Relaxed surfaces of Lu3Al5O12 (Ia-3d)

Miller indices refer to the conventional cell with roughly a = 11.9 Å. A slab's termination, or an adsorbate's site, needn't be the most stable one. Unless it was free, the lattice is the bulk crystal's, which may come from another functional.

A (100) slab (40 Al, 24 Lu and 96 O atoms), relaxed in r2SCAN with the first 68 atoms held:
160
Lattice="11.8976 0 0 0 11.8976 0 0 0 27.1376" pbc="T T F"
O 8.569 1.196 11.461
O 3.328 4.753 11.461
O 9.277 7.145 11.461
O 2.62 10.701 11.461
O 4.753 2.354 11.728
O 7.145 3.595 11.728
O 1.196 8.303 11.728
O 10.701 9.544 11.728
Al 1.487 0 12.082
Lu 4.462 0 12.082
Al 7.436 0 12.082
Lu 10.41 0 12.082
Al 2.974 2.974 12.082
Al 8.923 2.974 12.082
Lu 1.487 5.949 12.082
Al 4.462 5.949 12.082
Lu 7.436 5.949 12.082
Al 10.41 5.949 12.082
Al 2.974 8.923 12.082
Al 8.923 8.923 12.082
O 10.701 2.354 12.436
O 1.196 3.595 12.436
O 7.145 8.303 12.436
O 4.753 9.544 12.436
O 2.62 1.196 12.702
O 9.277 4.753 12.702
O 3.328 7.145 12.702
O 8.569 10.701 12.702
O 6.303 0.621 13.278
O 5.595 5.328 13.278
O 11.544 6.569 13.278
O 0.354 11.277 13.278
Al 0 2.974 13.569
Lu 5.949 2.974 13.569
Lu 0 8.923 13.569
Al 5.949 8.923 13.569
O 8.303 2.62 13.86
O 3.595 3.328 13.86
O 9.544 8.569 13.86
O 2.354 9.277 13.86
O 10.119 0.354 14.435
O 1.778 5.595 14.435
O 7.727 6.303 14.435
O 4.171 11.544 14.435
O 0.621 1.778 14.702
O 11.277 4.171 14.702
O 5.328 7.727 14.702
O 6.569 10.119 14.702
Al 0 0 15.056
Al 5.949 0 15.056
Lu 2.974 1.487 15.056
Al 8.923 1.487 15.056
Al 2.974 4.462 15.056
Lu 8.923 4.462 15.056
Al 0 5.949 15.056
Al 5.949 5.949 15.056
Lu 2.974 7.436 15.056
Al 8.923 7.436 15.056
Al 2.974 10.41 15.056
Lu 8.923 10.41 15.056
O 5.328 1.778 15.41
O 6.569 4.171 15.41
O 0.621 7.727 15.41
O 11.277 10.119 15.41
O 7.727 0.354 15.677
O 4.171 5.595 15.677
O 10.119 6.303 15.677
O 1.778 11.544 15.677
Lu 0 8.923 7.777
O 3.382 2.691 7.886
O 8.515 3.258 7.886
O 2.153 8.723 7.906
Al 5.949 8.923 7.913
O 9.744 9.123 7.906
O 4.686 7.1 8.277
O 7.211 10.747 8.277
O 1.63 0.263 8.553
O 10.268 5.686 8.553
O 7.005 7.781 8.576
O 4.893 10.065 8.576
Al 2.875 1.475 8.946
O 11.118 1.713 8.862
O 0.78 4.236 8.862
Al 9.023 4.474 8.946
Al 3.085 7.586 8.926
Al 8.812 10.261 8.926
Lu 8.927 1.688 9.124
Lu 2.971 4.261 9.124
Al 11.805 0.151 9.238
Al 0.093 5.798 9.238
Al 5.994 6.049 9.217
Lu 9.105 7.401 9.22
Lu 2.792 10.445 9.22
Al 5.903 11.797 9.217
O 11.52 7.674 9.401
O 0.377 10.172 9.401
O 6.579 1.554 9.489
O 5.319 4.395 9.489
O 1.958 6.36 9.456
O 9.939 11.486 9.456
O 4.132 0.319 9.601
O 7.765 5.63 9.601
O 2.354 2.51 10.339
O 9.544 3.439 10.339
O 3.56 8.592 10.331
O 8.338 9.254 10.331
Lu 0 2.974 10.393
Al 5.949 2.974 10.42
Al 0 8.923 10.62
Lu 5.949 8.923 10.694
O 0.3 0.543 10.94
O 11.598 5.406 10.94
O 5.624 6.68 10.911
O 6.273 11.167 10.911
O 9.561 2.639 16.161
O 2.337 3.31 16.161
O 8.391 8.622 16.227
O 3.506 9.224 16.227
Lu 0 2.974 16.507
Al 5.949 2.974 16.493
Al 0 8.923 16.676
Lu 5.949 8.923 16.791
O 11.522 0.642 16.894
O 0.376 5.307 16.894
O 6.333 6.545 16.864
O 5.564 11.302 16.864
O 3.294 1.188 17.494
O 8.603 4.761 17.494
O 7.167 2.607 17.685
O 4.731 3.342 17.685
O 10.689 8.174 17.708
O 1.209 9.672 17.708
Al 8.953 2.932 17.812
Al 2.944 3.017 17.812
Lu 10.409 5.985 17.988
Lu 4.446 6.085 18.043
O 2.305 7.109 17.973
Al 8.966 8.875 17.97
Al 2.932 8.972 17.97
O 9.593 10.737 17.973
Lu 7.451 11.761 18.043
Lu 1.489 11.861 17.988
Al 7.418 5.952 18.146
Al 4.479 11.895 18.146
O 1.323 2.529 18.321
O 10.575 3.42 18.321
O 4.571 8.184 18.285
O 7.326 9.663 18.285
Al 10.45 0.379 18.364
Al 1.447 5.57 18.364
O 8.991 1.323 18.629
O 2.907 4.626 18.629
O 8.594 7.148 18.645
O 3.304 10.699 18.645
O 5.658 0.822 19.196
O 6.24 5.127 19.196
Lu 5.949 2.974 19.313
Al 0 2.974 19.359
O 11.615 1.083 19.543
O 0.282 4.866 19.543

A (110) slab (40 Al, 24 Lu and 96 O atoms), relaxed in r2SCAN:
160
Lattice="10.3036 0 0 -3.4345 9.7143 0 0 0 32.0657" pbc="T T F"
O -1.142 6.492 7.631
Al 8.235 5.143 7.924
O 5.911 7.6 7.894
O 6.504 4.857 7.952
O 1.483 3.885 8.122
O 6.683 1.791 8.156
O 9.656 1.452 8.312
Al 5.973 3.257 8.643
Al 5.309 6.196 8.627
Lu 2.162 2.105 8.75
O 3.302 8.787 8.721
O 4.259 3.177 8.802
Lu -0.538 8.093 8.799
Lu 5.468 9.327 8.854
O 4.154 0.209 9.044
Al 5.911 0.55 9.028
O 3.592 5.922 9.093
O -1.969 9.626 9.223
O -1.378 4.238 9.254
Al 9.35 2.474 9.642
Lu 0.865 4.864 9.747
Al 2.844 7.387 9.694
O 1.082 7.091 9.941
O 0.668 2.707 10.346
O 6.43 3.588 10.358
O 5.758 6.176 10.357
O -1.497 7.535 10.725
Al 4.07 0.674 10.789
Lu 4.258 4.146 10.764
Al -2.438 9.057 10.804
O 5.83 0.935 10.884
O 3.096 2.083 10.873
O 8.43 1.765 10.968
Lu 7.664 5.434 10.96
O 6.133 8.791 10.99
O 3.555 7.87 11.199
O 2.188 4.365 11.589
Al 6.858 2.402 11.734
O -0.471 5.428 11.693
Al 5.177 7.272 11.814
Al 1.618 2.454 11.906
Al -0.003 7.238 11.884
O 0.419 9.095 11.935
O 1.235 0.526 12.09
O 5.248 3.059 12.612
O 7.727 3.988 12.578
O 4.333 5.685 12.553
Lu 9.377 0.607 12.747
O 6.768 6.611 12.677
O 1.554 6.914 12.836
Lu 2.597 9.068 12.776
O 0.096 2.787 12.917
Al -0.864 4.246 12.933
Al 2.61 5.501 12.867
O 7.257 1.311 13.255
O 4.769 8.412 13.327
O -0.897 7.477 13.518
O 2.544 2.26 13.555
Al 4.261 2.412 13.919
Lu 5.981 4.839 13.938
Lu 2.523 0.005 13.989
Al 7.722 7.28 13.99
O 4.631 0.748 14.325
O -2.962 8.921 14.422
O 2.251 4.93 14.502
O -0.545 4.794 14.567
Al 7.691 1.798 14.917
Al 4.301 7.904 14.95
O 2.59 8.335 14.943
O 9.386 1.34 14.982
Lu 0.824 3.008 15.026
Lu 0.853 6.667 14.989
O 4.601 3.574 15.197
O 7.383 6.101 15.243
O 7.4 3.491 15.337
O 4.603 6.205 15.326
O 0.107 8.643 15.834
O 1.549 1.046 15.897
Al 3.416 4.848 16.007
Al 1.684 9.702 16.009
Al 8.568 4.848 16.059
Al 6.835 9.702 16.057
O 6.701 1.046 16.169
O 5.259 8.643 16.231
O 2.248 3.491 16.729
O -0.549 6.205 16.739
O 2.231 6.101 16.823
O -0.55 3.574 16.868
Lu 5.976 3.008 17.04
O 4.234 1.34 17.083
Al 2.539 1.798 17.149
Lu 6.005 6.667 17.077
Al -0.851 7.904 17.116
O -2.562 8.335 17.123
O 4.606 4.794 17.498
O 7.403 4.93 17.564
O 2.19 8.921 17.644
O 9.782 0.748 17.741
Lu 7.674 0.005 18.077
Al 9.413 2.412 18.147
Lu 0.829 4.839 18.128
Al 2.57 7.28 18.076
O 7.696 2.26 18.511
O 4.254 7.477 18.547
O -0.383 8.412 18.739
O 2.105 1.311 18.811
O 5.247 2.787 19.149
Al 4.288 4.246 19.133
Al 7.762 5.501 19.199
O 6.706 6.914 19.23
Lu 4.226 0.607 19.319
Lu -2.555 9.068 19.29
O 1.616 6.611 19.389
O 0.096 3.059 19.454
O 2.575 3.988 19.488
O -0.819 5.685 19.513
O 6.386 0.526 19.975
O 5.571 9.095 20.131
Al 6.77 2.454 20.159
Al 5.149 7.238 20.181
Al 1.706 2.402 20.332
Al 0.025 7.272 20.251
O 4.681 5.428 20.373
O 7.34 4.365 20.477
O -1.596 7.87 20.866
O 3.278 1.765 21.098
Lu 2.513 5.434 21.105
O 0.982 8.791 21.076
O 0.678 0.935 21.181
O 8.248 2.083 21.193
Al 9.222 0.674 21.276
Lu -0.894 4.146 21.302
O 3.655 7.535 21.341
Al 2.714 9.057 21.262
O 5.82 2.707 21.72
O 1.278 3.588 21.707
O 0.606 6.176 21.709
O 6.234 7.091 22.124
Lu 6.017 4.864 22.318
Al 4.199 2.474 22.424
Al -2.307 7.387 22.372
O 3.773 4.238 22.812
O 3.182 9.626 22.843
O 9.306 0.209 23.022
Al 0.759 0.55 23.038
O -1.56 5.922 22.973
Lu 0.316 9.327 23.211
Lu 7.314 2.105 23.316
O -0.893 3.177 23.264
Lu 4.614 8.093 23.267
O -1.85 8.787 23.345
Al 0.821 3.257 23.423
Al 0.157 6.196 23.439
O 4.504 1.452 23.753
O 1.531 1.791 23.91
O 6.635 3.885 23.944
O 1.352 4.857 24.114
Al 3.084 5.143 24.142
O 0.759 7.6 24.171
O 4.01 6.492 24.435

A (100) slab (40 Al, 24 Lu and 96 O atoms), relaxed in r2SCAN with the first 64 atoms held:
160
Lattice="11.8976 0 0 0 11.8976 0 0 0 26.8467" pbc="T T F"
O 3.328 1.196 11.461
O 8.569 4.753 11.461
O 2.62 7.145 11.461
O 9.277 10.701 11.461
O 7.145 2.354 11.728
O 4.753 3.595 11.728
O 10.701 8.303 11.728
O 1.196 9.544 11.728
Lu 1.487 0 12.082
Al 4.462 0 12.082
Lu 7.436 0 12.082
Al 10.41 0 12.082
Al 2.974 2.974 12.082
Al 8.923 2.974 12.082
Al 1.487 5.949 12.082
Lu 4.462 5.949 12.082
Al 7.436 5.949 12.082
Lu 10.41 5.949 12.082
Al 2.974 8.923 12.082
Al 8.923 8.923 12.082
O 1.196 2.354 12.436
O 10.701 3.595 12.436
O 4.753 8.303 12.436
O 7.145 9.544 12.436
O 9.277 1.196 12.702
O 2.62 4.753 12.702
O 8.569 7.145 12.702
O 3.328 10.701 12.702
O 5.595 0.621 13.278
O 6.303 5.328 13.278
O 0.354 6.569 13.278
O 11.544 11.277 13.278
Al 0 2.974 13.569
Lu 5.949 2.974 13.569
Lu 0 8.923 13.569
Al 5.949 8.923 13.569
O 3.595 2.62 13.86
O 8.303 3.328 13.86
O 2.354 8.569 13.86
O 9.544 9.277 13.86
O 1.778 0.354 14.435
O 10.119 5.595 14.435
O 4.171 6.303 14.435
O 7.727 11.544 14.435
O 11.277 1.778 14.702
O 0.621 4.171 14.702
O 6.569 7.727 14.702
O 5.328 10.119 14.702
Al 0 0 15.056
Al 5.949 0 15.056
Al 2.974 1.487 15.056
Lu 8.923 1.487 15.056
Lu 2.974 4.462 15.056
Al 8.923 4.462 15.056
Al 0 5.949 15.056
Al 5.949 5.949 15.056
Al 2.974 7.436 15.056
Lu 8.923 7.436 15.056
Lu 2.974 10.41 15.056
Al 8.923 10.41 15.056
O 6.569 1.778 15.41
O 5.328 4.171 15.41
O 11.277 7.727 15.41
O 0.621 10.119 15.41
Al 0 2.974 7.388
Al 5.949 8.923 7.388
Lu 5.949 2.974 7.789
Lu 0 8.923 7.789
O 8.092 2.669 7.925
O 3.806 3.28 7.925
O 9.755 8.618 7.925
O 2.143 9.229 7.925
O 10.157 0.309 8.523
O 1.741 5.64 8.523
O 7.689 6.257 8.523
O 4.208 11.589 8.523
O 0.643 1.787 8.663
O 11.255 4.162 8.663
O 5.306 7.736 8.663
O 6.592 10.111 8.663
Al 8.906 1.489 8.977
Al 2.992 4.46 8.977
Al 8.94 7.437 8.977
Al 2.957 10.409 8.977
Al 11.851 0.168 9.237
Lu 3.016 1.508 9.198
Lu 8.881 4.441 9.198
Al 0.047 5.781 9.237
Al 5.996 6.117 9.237
Lu 2.932 7.457 9.198
Lu 8.965 10.389 9.198
Al 5.902 11.729 9.237
O 5.485 1.72 9.393
O 6.413 4.229 9.393
O 0.464 7.669 9.393
O 11.434 10.178 9.393
O 7.698 0.31 9.54
O 4.199 5.639 9.54
O 10.148 6.259 9.54
O 1.749 11.588 9.54
O 9.52 2.595 10.238
O 2.377 3.354 10.238
O 8.326 8.544 10.238
O 3.572 9.302 10.238
Lu 0 2.974 10.619
Al 5.949 2.974 10.634
Al 0 8.923 10.634
Lu 5.949 8.923 10.619
O 11.543 0.67 10.906
O 0.354 5.279 10.906
O 6.303 6.619 10.906
O 5.594 11.227 10.906
O 4.16 0.331 15.593
O 7.737 5.618 15.593
O 1.789 6.28 15.593
O 10.109 11.566 15.593
O 2.292 2.638 16.142
O 9.606 3.311 16.142
O 3.657 8.587 16.142
O 8.241 9.26 16.142
Al 5.949 2.974 16.644
Al 0 8.923 16.644
O 0.366 0.615 16.782
Lu 0 2.974 16.77
O 11.531 5.333 16.782
O 5.583 6.564 16.782
Lu 5.949 8.923 16.77
O 6.315 11.282 16.782
O 8.473 1.227 17.4
O 3.425 4.722 17.4
O 9.374 7.176 17.4
O 2.524 10.671 17.4
O 4.636 2.319 17.544
O 7.262 3.63 17.544
O 1.313 8.268 17.544
O 10.585 9.578 17.544
Al 2.941 2.9 17.846
Al 8.956 3.049 17.846
Al 3.007 8.849 17.846
Al 8.89 8.998 17.846
Lu 4.475 0.076 18.029
Lu 7.423 5.873 18.029
Lu 1.474 6.024 18.029
Lu 10.424 11.822 18.029
Al 1.44 0.033 18.092
Al 10.458 5.916 18.092
Al 4.509 5.982 18.092
Al 7.389 11.864 18.092
O 10.519 2.198 18.294
O 1.379 3.75 18.294
O 7.327 8.147 18.294
O 4.57 9.699 18.294
O 2.622 1.229 18.539
O 9.276 4.72 18.539
O 3.327 7.178 18.539
O 8.57 10.668 18.539
O 6.153 0.482 19.183
O 5.745 5.467 19.183
O 11.694 6.431 19.183
O 0.204 11.416 19.183
